Relaxed surfaces of MoMgGe14O32 (Cmmm)

Miller indices refer to the conventional cell with roughly a = 12.5 Å, b = 12.5 Å, c = 5.8 Å. A slab's termination, or an adsorbate's site, needn't be the most stable one. Unless it was free, the lattice is the bulk crystal's, which may come from another functional.

A (110) slab (28 Ge, 2 Mg, 2 Mo and 64 O atoms), relaxed in r2SCAN+rVV10 with the first 48 atoms held:
96
Lattice="5.7463 0 0 0 8.8822 0 0 0 31.8908" pbc="T T F"
O 0 3.09 11.71
O 2.873 3.122 11.678
O 0 7.482 11.67
O 2.873 7.51 11.714
Ge 1.432 6.622 12.541
Ge 4.314 6.622 12.541
Ge 1.464 2.247 12.554
Ge 4.282 2.247 12.554
O 0 1.395 13.405
O 2.873 1.417 13.384
O 0 5.751 13.401
O 2.873 5.794 13.43
O 1.434 3.577 13.946
O 4.312 3.577 13.946
O 1.333 7.964 13.883
O 4.413 7.964 13.883
Mo 0 0 14.801
Mg 2.873 0 14.801
Ge 0 4.441 14.801
Ge 2.873 4.441 14.801
O 1.333 0.918 15.719
O 4.413 0.918 15.719
O 1.434 5.305 15.656
O 4.312 5.305 15.656
O 0 3.131 16.2
O 2.873 3.088 16.172
O 0 7.487 16.196
O 2.873 7.465 16.218
Ge 1.464 6.636 17.048
Ge 4.282 6.636 17.048
Ge 1.432 2.261 17.061
Ge 4.314 2.261 17.061
O 0 1.4 17.932
O 2.873 1.372 17.888
O 0 5.792 17.892
O 2.873 5.76 17.924
O 1.435 3.59 18.39
O 4.311 3.59 18.39
O 1.434 8.028 18.378
O 4.312 8.028 18.378
Ge 0 0.001 19.242
Ge 2.873 0.001 19.242
Ge 0 4.442 19.242
Ge 2.873 4.442 19.242
O 1.434 0.856 20.106
O 4.312 0.856 20.106
O 1.435 5.294 20.094
O 4.311 5.294 20.094
O 0 2.801 7.195
O 2.873 2.798 7.197
O 0 7.288 7.208
O 2.873 7.286 7.207
Ge 1.436 2.288 8.17
Ge 4.311 2.288 8.17
Ge 1.436 6.758 8.173
Ge 4.31 6.758 8.173
O 0 5.672 8.943
O 2.873 5.667 8.935
O 0 1.219 8.958
O 2.873 1.228 8.972
O 1.432 3.527 9.522
O 4.315 3.527 9.522
O 1.442 7.97 9.547
O 4.305 7.97 9.547
Ge 0 4.438 10.346
Ge 2.873 4.444 10.332
Ge 2.873 0.004 10.38
Ge 0 8.88 10.366
O 1.429 0.853 11.227
O 4.317 0.853 11.227
O 1.439 5.294 11.192
O 4.307 5.294 11.192
O 0 3.057 20.605
O 2.873 3.114 20.56
O 0 7.499 20.556
O 2.873 7.524 20.612
Ge 1.482 2.236 21.435
Ge 4.265 2.236 21.435
Ge 1.424 6.647 21.436
Ge 4.323 6.647 21.436
O 2.873 1.342 22.248
O 0 5.661 22.195
O 2.873 5.724 22.243
O 0 1.336 22.324
O 1.434 3.434 22.872
O 4.312 3.434 22.872
O 1.335 7.784 22.866
O 4.411 7.784 22.866
Ge 0 4.534 23.612
Ge 2.873 4.53 23.62
Mg 2.873 8.777 23.617
Mo 0 0.098 23.718
O 1.435 5.063 24.591
O 4.312 5.063 24.591
O 1.336 0.502 24.758
O 4.411 0.502 24.758

A (010) slab (28 Ge, 2 Mg, 2 Mo and 64 O atoms), relaxed in r2SCAN+rVV10 with the first 40 atoms held:
96
Lattice="5.7463 0 0 0 12.5596 0 0 0 26.5155" pbc="T T F"
Ge 0 0 11.646
Ge 2.873 0 11.646
O 0 1.909 11.646
O 2.873 1.864 11.646
Ge 1.464 3.102 11.646
Ge 4.282 3.102 11.646
O 0 4.306 11.646
O 2.873 4.276 11.646
Mo 0 6.28 11.646
Mg 2.873 6.28 11.646
O 0 8.253 11.646
O 2.873 8.284 11.646
Ge 1.464 9.457 11.646
Ge 4.282 9.457 11.646
O 0 10.651 11.646
O 2.873 10.696 11.646
O 1.435 0 12.851
O 4.311 0 12.851
O 1.333 6.28 12.944
O 4.413 6.28 12.944
O 1.434 3.146 13.572
O 4.312 3.146 13.572
O 1.434 9.413 13.572
O 4.312 9.413 13.572
Ge 1.432 0 14.731
Ge 4.314 0 14.731
O 0 1.224 14.724
O 0 11.336 14.724
O 2.873 1.213 14.774
Ge 0 3.14 14.787
Ge 2.873 3.14 14.787
O 0 5.056 14.85
O 2.873 5.067 14.799
Ge 1.432 6.28 14.842
Ge 4.314 6.28 14.842
O 0 7.504 14.85
O 2.873 7.493 14.799
Ge 0 9.42 14.787
Ge 2.873 9.42 14.787
O 2.873 11.346 14.774
O 1.441 3.117 7.293
O 4.305 3.117 7.293
O 1.441 9.442 7.293
O 4.305 9.442 7.293
O 0 5.114 8.266
O 2.873 5.118 8.322
O 0 7.445 8.266
O 2.873 7.442 8.322
O 0 1.158 8.373
O 2.873 1.159 8.388
Ge 0 3.128 8.36
Ge 2.873 3.135 8.372
Ge 0 9.432 8.36
Ge 2.873 9.425 8.372
O 0 11.402 8.373
O 2.873 11.4 8.388
Ge 1.432 6.28 8.539
Ge 4.315 6.28 8.539
Ge 1.436 0 8.631
Ge 4.311 0 8.631
O 1.427 3.142 9.735
O 4.319 3.142 9.735
O 1.427 9.418 9.735
O 4.319 9.418 9.735
O 1.354 6.28 10.341
O 4.393 6.28 10.341
O 1.429 0 10.435
O 4.317 0 10.435
O 1.438 3.122 16.005
O 4.308 3.122 16.005
O 1.438 9.438 16.005
O 4.308 9.438 16.005
O 1.339 0 16.612
O 4.407 0 16.612
O 1.436 6.28 16.719
O 4.31 6.28 16.719
Ge 1.457 3.183 17.811
Ge 4.289 3.183 17.811
Ge 1.457 9.377 17.811
Ge 4.289 9.377 17.811
Mg 2.873 0 17.882
O 0 4.325 18.047
O 2.873 4.365 18.015
O 0 8.235 18.047
O 2.873 8.194 18.015
Mo 0 0 18.122
O 0 2.038 18.11
O 2.873 2.045 18.145
Ge 0 6.28 18.084
Ge 2.873 6.28 18.084
O 0 10.521 18.11
O 2.873 10.515 18.145
O 1.357 0 19.202
O 4.389 0 19.202
O 1.433 6.28 19.161
O 4.313 6.28 19.161

A (130) slab (42 Ge, 3 Mg, 3 Mo and 96 O atoms), relaxed in r2SCAN+rVV10 with the first 64 atoms held:
144
Lattice="5.7463 0 0 0 19.859 0 0 0 27.0593" pbc="T T F"
O 2.873 2.148 11.294
O 0 2.175 11.339
O 0 12.091 11.277
O 2.873 12.134 11.263
O 1.333 7.534 11.428
O 4.413 7.534 11.428
O 1.434 17.495 11.505
O 4.312 17.495 11.505
Ge 1.432 1.011 11.719
Ge 4.314 1.011 11.719
Ge 1.464 10.959 11.654
Ge 4.282 10.959 11.654
O 1.434 4.362 11.824
O 4.312 4.362 11.824
O 1.435 14.283 11.816
O 4.311 14.283 11.816
O 0 9.816 12.035
O 2.873 9.846 12.026
O 0 19.711 12.113
O 2.873 19.705 12.062
Mo 0 7.944 12.659
Mg 2.873 7.944 12.659
Ge 0 17.874 12.659
Ge 2.873 17.874 12.659
O 0 16.036 13.206
O 2.873 6.043 13.293
O 0 6.072 13.284
O 2.873 16.042 13.257
O 1.435 1.606 13.503
O 4.311 1.606 13.503
O 1.434 11.526 13.495
O 4.312 11.526 13.495
Ge 1.432 14.877 13.6
Ge 4.314 14.877 13.6
Ge 1.464 4.93 13.665
Ge 4.282 4.93 13.665
O 1.434 18.252 13.814
O 4.312 18.252 13.814
O 1.333 8.355 13.891
O 4.413 8.355 13.891
O 0 3.797 14.042
O 0 13.714 13.98
O 2.873 13.74 14.025
O 2.873 3.755 14.056
Ge 0 1.987 14.646
Ge 2.873 1.987 14.646
Ge 0 11.916 14.646
Ge 2.873 11.916 14.646
O 0 0.176 15.25
O 2.873 0.219 15.235
O 0 10.119 15.312
O 2.873 10.093 15.267
O 1.333 15.478 15.401
O 4.413 15.478 15.401
O 1.434 5.581 15.477
O 4.312 5.581 15.477
Ge 1.464 18.903 15.627
Ge 4.282 18.903 15.627
Ge 1.432 8.955 15.692
Ge 4.314 8.955 15.692
O 1.435 2.368 15.789
O 4.311 2.368 15.789
O 1.434 12.307 15.797
O 4.312 12.307 15.797
O 0 14.025 7.149
O 0 4.203 7.168
O 2.873 14.023 7.152
O 2.873 4.396 7.287
O 1.353 19.468 7.505
O 4.393 19.468 7.505
O 1.439 9.546 7.56
O 4.307 9.546 7.56
O 2.873 2.018 7.732
Ge 1.484 3.288 7.714
Ge 4.263 3.288 7.714
Ge 1.436 13.065 7.735
Ge 4.311 13.065 7.735
O 0 1.959 7.883
O 0 11.802 7.959
O 2.873 11.803 7.976
Mo 0 0.125 8.456
Ge 0 10.002 8.524
Ge 2.873 9.994 8.536
Mg 2.873 0.135 8.692
O 0 7.878 9.055
O 2.873 7.907 9.126
O 2.873 17.844 9.133
O 0 17.86 9.152
O 1.431 13.532 9.531
O 4.315 13.532 9.531
O 1.439 3.548 9.552
O 4.307 3.548 9.552
Ge 1.432 6.938 9.713
Ge 4.315 6.938 9.713
Ge 1.444 16.913 9.787
Ge 4.302 16.913 9.787
O 0 5.688 9.925
O 1.425 10.303 9.876
O 4.321 10.303 9.876
O 1.352 0.434 9.95
O 4.394 0.434 9.95
O 2.873 5.722 9.99
O 0 15.679 9.991
O 2.873 15.665 10.011
Ge 0 3.909 10.697
Ge 2.873 3.922 10.701
Ge 0 13.869 10.68
Ge 2.873 13.885 10.671
O 2.873 7.831 15.991
O 0 17.809 16.02
O 2.873 17.817 16.01
O 0 7.842 16.061
Mg 2.873 15.904 16.576
Ge 0 6.071 16.72
Ge 2.873 6.08 16.704
Mo 0 16.021 16.777
O 0 4.109 17.41
O 2.873 4.106 17.406
O 1.431 19.522 17.435
O 4.315 19.522 17.435
Ge 1.437 2.97 17.489
Ge 4.309 2.97 17.489
O 1.443 9.536 17.484
O 4.304 9.536 17.484
Ge 1.449 12.834 17.526
Ge 4.297 12.834 17.526
O 0 13.975 17.485
O 2.873 13.978 17.49
O 1.442 6.352 17.776
O 4.304 6.352 17.776
O 1.355 16.284 17.848
O 4.391 16.284 17.848
O 0 1.916 18.198
O 2.873 1.909 18.19
O 0 11.771 18.205
O 2.873 11.75 18.211
Ge 0 0.088 18.671
Ge 2.873 0.077 18.666
Ge 0 9.947 18.716
Ge 2.873 9.94 18.724
O 1.438 0.049 19.775
O 4.309 0.049 19.775
O 1.433 9.921 19.822
O 4.313 9.921 19.822

A (100) slab (28 Ge, 2 Mg, 2 Mo and 64 O atoms), relaxed in r2SCAN+rVV10 with the first 40 atoms held:
96
Lattice="5.7463 0 0 0 12.563 0 0 0 26.4999" pbc="T T F"
Mo 0 0 11.706
Mg 2.873 0 11.706
O 1.333 1.298 11.706
O 4.413 1.298 11.706
Ge 1.432 3.197 11.706
Ge 4.314 3.197 11.706
O 1.435 5.076 11.706
O 4.311 5.076 11.706
Ge 0 6.282 11.706
Ge 2.873 6.282 11.706
O 1.435 7.487 11.706
O 4.311 7.487 11.706
Ge 1.432 9.366 11.706
Ge 4.314 9.366 11.706
O 1.333 11.265 11.706
O 4.413 11.265 11.706
O 0 3.204 12.93
O 2.873 3.153 12.919
O 0 9.359 12.93
O 2.873 9.41 12.919
O 0 6.282 13.615
O 2.873 6.282 13.57
O 0 0 13.679
O 2.873 0 13.71
O 1.434 1.926 14.84
O 4.312 1.926 14.84
Ge 0 3.141 14.846
Ge 2.873 3.141 14.846
Ge 1.464 6.282 14.808
Ge 4.282 6.282 14.808
Ge 0 9.422 14.846
Ge 2.873 9.422 14.846
O 1.434 10.637 14.84
O 4.312 10.637 14.84
Ge 1.464 0 14.884
Ge 4.282 0 14.884
O 1.434 4.356 14.852
O 4.312 4.356 14.852
O 1.434 8.207 14.852
O 4.312 8.207 14.852
O 2.873 0 7.166
O 0 0 7.334
O 0 6.282 7.367
O 2.873 6.282 7.367
Ge 1.495 0 8.32
Ge 4.252 0 8.32
O 1.433 1.981 8.412
O 4.313 1.981 8.412
O 1.441 4.303 8.43
O 4.305 4.303 8.43
Ge 1.437 6.282 8.439
Ge 4.309 6.282 8.439
O 1.441 8.26 8.43
O 4.305 8.26 8.43
O 1.433 10.582 8.412
O 4.313 10.582 8.412
Ge 0 3.149 8.675
Ge 2.873 3.139 8.685
Ge 0 9.414 8.675
Ge 2.873 9.424 8.685
O 2.873 0 9.629
O 0 0 9.794
O 0 6.282 9.806
O 2.873 6.282 9.808
O 2.873 3.15 10.495
O 0 3.207 10.481
O 0 9.356 10.481
O 2.873 9.413 10.495
O 0 6.282 16.012
O 2.873 6.282 15.999
O 0 0 16.08
O 2.873 0 16.122
O 0 3.101 16.76
O 2.873 3.142 16.765
O 2.873 9.421 16.765
O 0 9.462 16.76
Ge 0 0 17.883
Ge 2.873 0 17.911
Mo 0 6.282 17.854
Mg 2.873 6.282 17.989
O 1.438 1.152 18.145
O 4.308 1.152 18.145
Ge 1.431 3.101 18.138
Ge 4.315 3.101 18.138
Ge 1.431 9.462 18.138
Ge 4.315 9.462 18.138
O 1.438 11.411 18.145
O 4.308 11.411 18.145
O 1.323 5.05 18.188
O 4.424 5.05 18.188
O 1.323 7.513 18.188
O 4.424 7.513 18.188
O 0 3.041 19.223
O 2.873 3.12 19.206
O 2.873 9.443 19.206
O 0 9.522 19.223

A (110) slab (42 Ge, 3 Mg, 3 Mo and 96 O atoms), relaxed in r2SCAN+rVV10 with the first 56 atoms held:
144
Lattice="5.7463 0 0 0 8.8822 0 0 0 40.773" pbc="T T F"
O 1.333 0.918 15.719
O 4.413 0.918 15.719
O 1.434 5.305 15.656
O 4.312 5.305 15.656
O 0 3.131 16.2
O 2.873 3.088 16.172
O 0 7.487 16.196
O 2.873 7.465 16.218
Ge 1.464 6.636 17.048
Ge 4.282 6.636 17.048
Ge 1.432 2.261 17.061
Ge 4.314 2.261 17.061
O 0 1.4 17.932
O 2.873 1.372 17.888
O 0 5.792 17.892
O 2.873 5.76 17.924
O 1.435 3.59 18.39
O 4.311 3.59 18.39
O 1.434 8.028 18.378
O 4.312 8.028 18.378
Ge 0 0.001 19.242
Ge 2.873 0.001 19.242
Ge 0 4.442 19.242
Ge 2.873 4.442 19.242
O 1.434 0.856 20.106
O 4.312 0.856 20.106
O 1.435 5.294 20.094
O 4.311 5.294 20.094
O 0 3.093 20.592
O 2.873 3.125 20.56
O 0 7.484 20.552
O 2.873 7.512 20.596
Ge 1.464 2.249 21.436
Ge 4.282 2.249 21.436
Ge 1.432 6.624 21.423
Ge 4.314 6.624 21.423
O 0 1.398 22.288
O 2.873 1.419 22.266
O 0 5.753 22.284
O 2.873 5.797 22.312
O 1.434 3.58 22.828
O 4.312 3.58 22.828
O 1.333 7.967 22.765
O 4.413 7.967 22.765
Mo 0 0.002 23.683
Mg 2.873 0.002 23.683
Ge 0 4.444 23.683
Ge 2.873 4.444 23.683
O 1.434 5.307 24.538
O 4.312 5.307 24.538
O 1.333 0.92 24.601
O 4.413 0.92 24.601
O 0 3.134 25.083
O 2.873 3.09 25.054
O 0 7.489 25.079
O 2.873 7.468 25.1
O 0 2.785 7.192
O 2.873 2.784 7.195
O 0 7.31 7.215
O 2.873 7.307 7.212
Ge 1.435 2.278 8.17
Ge 4.311 2.278 8.17
Ge 1.436 6.77 8.174
Ge 4.31 6.77 8.174
O 0 5.675 8.932
O 2.873 5.669 8.922
O 0 1.214 8.965
O 2.873 1.225 8.98
O 1.431 3.528 9.514
O 4.315 3.528 9.514
O 1.443 7.966 9.561
O 4.303 7.966 9.561
Ge 0 4.442 10.335
Ge 2.873 4.447 10.319
Ge 2.873 0.004 10.393
Ge 0 8.879 10.378
O 1.428 0.857 11.232
O 4.318 0.857 11.232
O 1.44 5.301 11.178
O 4.306 5.301 11.178
O 0 3.103 11.709
O 2.873 3.135 11.671
O 0 7.481 11.684
O 2.873 7.517 11.738
Ge 1.432 6.612 12.54
Ge 4.314 6.612 12.54
Ge 1.465 2.26 12.552
Ge 4.281 2.26 12.552
O 0 1.401 13.405
O 2.873 1.423 13.379
O 0 5.736 13.39
O 2.873 5.78 13.423
O 1.434 3.577 13.95
O 4.312 3.577 13.95
O 1.332 7.956 13.888
O 4.414 7.956 13.888
Mo 0 0.002 14.796
Mg 2.873 0 14.799
Ge 0 4.439 14.805
Ge 2.873 4.439 14.804
Ge 1.432 2.263 25.945
Ge 4.314 2.263 25.945
Ge 1.464 6.635 25.928
Ge 4.283 6.635 25.928
O 0 1.398 26.811
O 2.873 1.372 26.773
O 0 5.791 26.769
O 2.873 5.758 26.797
O 1.434 3.586 27.281
O 4.312 3.586 27.281
O 1.437 8.028 27.264
O 4.309 8.028 27.264
Ge 0 0 28.118
Ge 2.873 0.001 28.127
Ge 0 4.447 28.132
Ge 2.873 4.454 28.126
O 1.429 0.86 28.987
O 4.318 0.86 28.987
O 1.435 5.31 28.963
O 4.311 5.31 28.963
O 2.873 3.124 29.448
O 0 7.504 29.44
O 0 3.066 29.494
O 2.873 7.531 29.498
Ge 1.482 2.238 30.316
Ge 4.264 2.238 30.316
Ge 1.423 6.652 30.319
Ge 4.323 6.652 30.319
O 2.873 1.342 31.127
O 0 5.66 31.072
O 2.873 5.724 31.12
O 0 1.338 31.208
O 1.434 3.434 31.756
O 4.312 3.434 31.756
O 1.335 7.785 31.75
O 4.411 7.785 31.75
Ge 0 4.536 32.493
Ge 2.873 4.532 32.5
Mg 2.873 8.779 32.501
Mo 0 0.101 32.6
O 1.435 5.069 33.47
O 4.311 5.069 33.47
O 1.336 0.506 33.639
O 4.41 0.506 33.639
